Relaxed structures: TiN(001) on Mo2C(111) (ζ-Fe2N structure)

The metal film is strained to fit the substrate, and the learned potential PET-MAD placed it. DFT then relaxed the substrate's upper half and the film's two nearest planes, with the rest of the film rigid.

The substrate's slab alone (36 C and 72 Mo atoms), relaxed in r2SCAN+rVV10:
108
Lattice="7.0197 0 0 -2.4947 20.9325 0 0 0 27.4498" pbc="T T F"
Mo 2.748 0.836 5.5
Mo -0.423 7.814 5.5
Mo 3.425 14.791 5.5
Mo 5.554 0.463 6.064
C 4.188 2.102 6.064
C 2.575 5.329 6.086
Mo 2.382 7.441 6.064
C 1.017 9.079 6.064
C -0.597 12.306 6.086
Mo -0.789 14.418 6.064
C 4.865 16.057 6.064
C 3.252 19.284 6.086
Mo 4.606 5.487 6.278
Mo 1.435 12.465 6.278
Mo -1.736 19.442 6.278
Mo 0.549 5.262 6.609
Mo 4.397 12.239 6.609
Mo 1.226 19.217 6.609
C 0.608 3.217 6.891
Mo 2.688 3.382 6.91
C 4.456 10.195 6.891
Mo -0.484 10.36 6.91
C 1.284 17.172 6.891
Mo 3.365 17.337 6.91
C 6.092 6.743 7.039
C 2.92 13.72 7.039
C -0.251 20.698 7.039
Mo 5.583 3.144 7.264
Mo 2.412 10.121 7.264
Mo -0.76 17.099 7.264
Mo 0.728 1.204 7.472
Mo 4.576 8.181 7.472
Mo 1.404 15.159 7.472
Mo 3.727 0.91 8.03
Mo 0.555 7.887 8.03
Mo 4.404 14.865 8.03
Mo 2.688 6.031 8.271
Mo -0.483 13.009 8.271
Mo 3.365 19.986 8.271
Mo 5.586 5.739 8.809
Mo 2.415 12.717 8.809
Mo -0.757 19.694 8.809
Mo 0.778 3.809 9.06
Mo 4.626 10.787 9.06
Mo 1.455 17.764 9.06
C 0.285 0.193 9.286
C 5.719 3.682 9.286
C 4.134 7.17 9.286
C 2.548 10.659 9.286
C 0.962 14.148 9.286
C -0.624 17.637 9.286
Mo 3.641 3.549 9.51
Mo 0.469 10.526 9.51
Mo 4.318 17.504 9.51
Mo 5.91 1.666 9.886
Mo 2.739 8.644 9.886
Mo -0.433 15.621 9.886
C 3.816 1.528 10.081
C 2.19 4.955 10.085
C 0.645 8.505 10.081
C -0.982 11.932 10.086
C 4.493 15.483 10.081
C 2.866 18.91 10.085
Mo 1.725 1.362 10.324
Mo 5.573 8.34 10.324
Mo 2.402 15.317 10.324
Mo 0.772 6.44 10.541
Mo 4.621 13.418 10.541
Mo 1.449 20.395 10.541
Mo 3.651 6.126 11.072
Mo 0.479 13.104 11.072
Mo 4.328 20.081 11.072
Mo 5.79 4.288 11.321
Mo 2.618 11.265 11.321
Mo -0.553 18.243 11.321
Mo 1.768 3.979 11.904
Mo 5.616 10.957 11.904
Mo 2.445 17.934 11.904
Mo 3.94 2.049 12.102
Mo 0.768 9.027 12.102
Mo 4.616 16.004 12.102
C 0.254 5.432 12.305
C 4.102 12.409 12.305
C 0.931 19.387 12.305
Mo -0.189 1.81 12.451
C 1.896 1.97 12.482
Mo 3.659 8.788 12.451
C 5.744 8.947 12.482
Mo 0.487 15.765 12.451
C 2.573 15.925 12.482
Mo 5.797 6.904 12.746
Mo 2.625 13.881 12.746
Mo -0.546 20.859 12.746
Mo 1.74 6.679 13.076
Mo -1.432 13.656 13.076
Mo 2.416 20.634 13.076
C 5.338 3.104 13.291
Mo 3.96 4.729 13.29
C 3.769 6.836 13.263
C 2.166 10.082 13.291
Mo 0.788 11.706 13.29
C 0.597 13.813 13.263
C -1.005 17.059 13.291
Mo 4.637 18.684 13.29
C 4.446 20.791 13.263
Mo -0.239 4.364 13.853
Mo 3.609 11.342 13.853
Mo 0.438 18.319 13.853

The strained film alone (64 N and 64 Ti atoms), relaxed in r2SCAN+rVV10:
128
Lattice="7.0197 0 0 -2.4947 20.9325 0 0 0 27.4498" pbc="T T F"
N 0.913 0.414 16.12
N 5.145 1.723 16.12
N 2.356 3.031 16.12
N -0.432 4.339 16.12
N 3.799 5.648 16.12
N 1.011 6.956 16.12
N 5.242 8.264 16.12
N 2.454 9.572 16.12
N -0.334 10.881 16.12
N 3.897 12.189 16.12
N 1.109 13.497 16.12
N -1.679 14.806 16.12
N 2.552 16.114 16.12
N -0.236 17.422 16.12
N 3.995 18.73 16.12
N 1.207 20.039 16.12
Ti 3.029 1.069 16.271
Ti 0.241 2.377 16.271
Ti 4.472 3.685 16.271
Ti 1.684 4.993 16.271
Ti 5.915 6.302 16.271
Ti 3.127 7.61 16.271
Ti 0.338 8.918 16.271
Ti 4.57 10.226 16.271
Ti 1.782 11.535 16.271
Ti -1.007 12.843 16.271
Ti 3.225 14.151 16.271
Ti 0.436 15.46 16.271
Ti 4.668 16.768 16.271
Ti 1.879 18.076 16.271
Ti -0.909 19.384 16.271
Ti 3.323 20.693 16.271
N 3.029 1.069 18.247
N 0.241 2.377 18.247
N 4.472 3.685 18.247
N 1.684 4.993 18.247
N 5.915 6.302 18.247
N 3.127 7.61 18.247
N 0.339 8.918 18.247
N 4.57 10.226 18.247
N 1.782 11.535 18.247
N -1.007 12.843 18.247
N 3.225 14.151 18.247
N 0.436 15.46 18.247
N 4.668 16.768 18.247
N 1.88 18.076 18.247
N -0.909 19.384 18.247
N 3.323 20.693 18.247
Ti 0.913 0.414 18.271
Ti 5.145 1.723 18.271
Ti 2.357 3.031 18.271
Ti -0.432 4.339 18.271
Ti 3.8 5.648 18.271
Ti 1.011 6.956 18.271
Ti 5.243 8.264 18.271
Ti 2.454 9.572 18.271
Ti -0.334 10.881 18.271
Ti 3.898 12.189 18.271
Ti 1.109 13.497 18.271
Ti -1.679 14.806 18.271
Ti 2.552 16.114 18.271
Ti -0.236 17.422 18.271
Ti 3.995 18.73 18.271
Ti 1.207 20.039 18.271
N 0.912 0.414 20.363
Ti 3.028 1.068 20.363
N 5.144 1.723 20.363
Ti 0.24 2.377 20.363
N 2.355 3.031 20.363
Ti 4.471 3.685 20.363
N -0.433 4.339 20.363
Ti 1.683 4.993 20.363
N 3.798 5.647 20.363
Ti 5.914 6.301 20.363
N 1.01 6.956 20.363
Ti 3.126 7.61 20.363
N 5.241 8.264 20.363
Ti 0.337 8.918 20.363
N 2.453 9.572 20.363
Ti 4.569 10.226 20.363
N -0.335 10.88 20.363
Ti 1.78 11.535 20.363
N 3.896 12.189 20.363
Ti -1.008 12.843 20.363
N 1.108 13.497 20.363
Ti 3.224 14.151 20.363
N -1.68 14.805 20.363
Ti 0.435 15.459 20.363
N 2.551 16.113 20.363
Ti 4.667 16.768 20.363
N -0.237 17.422 20.363
Ti 1.878 18.076 20.363
N 3.994 18.73 20.363
Ti -0.91 19.384 20.363
N 1.206 20.038 20.363
Ti 3.321 20.692 20.363
Ti 0.912 0.414 22.476
N 3.028 1.068 22.476
Ti 5.143 1.723 22.476
N 0.24 2.377 22.476
Ti 2.355 3.031 22.476
N 4.471 3.685 22.476
Ti -0.433 4.339 22.476
N 1.683 4.993 22.476
Ti 3.798 5.647 22.476
N 5.914 6.301 22.476
Ti 1.01 6.956 22.476
N 3.126 7.61 22.476
Ti 5.241 8.264 22.476
N 0.337 8.918 22.476
Ti 2.453 9.572 22.476
N 4.569 10.226 22.476
Ti -0.335 10.88 22.476
N 1.78 11.535 22.476
Ti 3.896 12.189 22.476
N -1.008 12.843 22.476
Ti 1.108 13.497 22.476
N 3.224 14.151 22.476
Ti -1.68 14.805 22.476
N 0.435 15.459 22.476
Ti 2.551 16.114 22.476
N 4.667 16.768 22.476
Ti -0.237 17.422 22.476
N 1.878 18.076 22.476
Ti 3.994 18.73 22.476
N -0.91 19.384 22.476
Ti 1.206 20.038 22.476
N 3.321 20.692 22.476
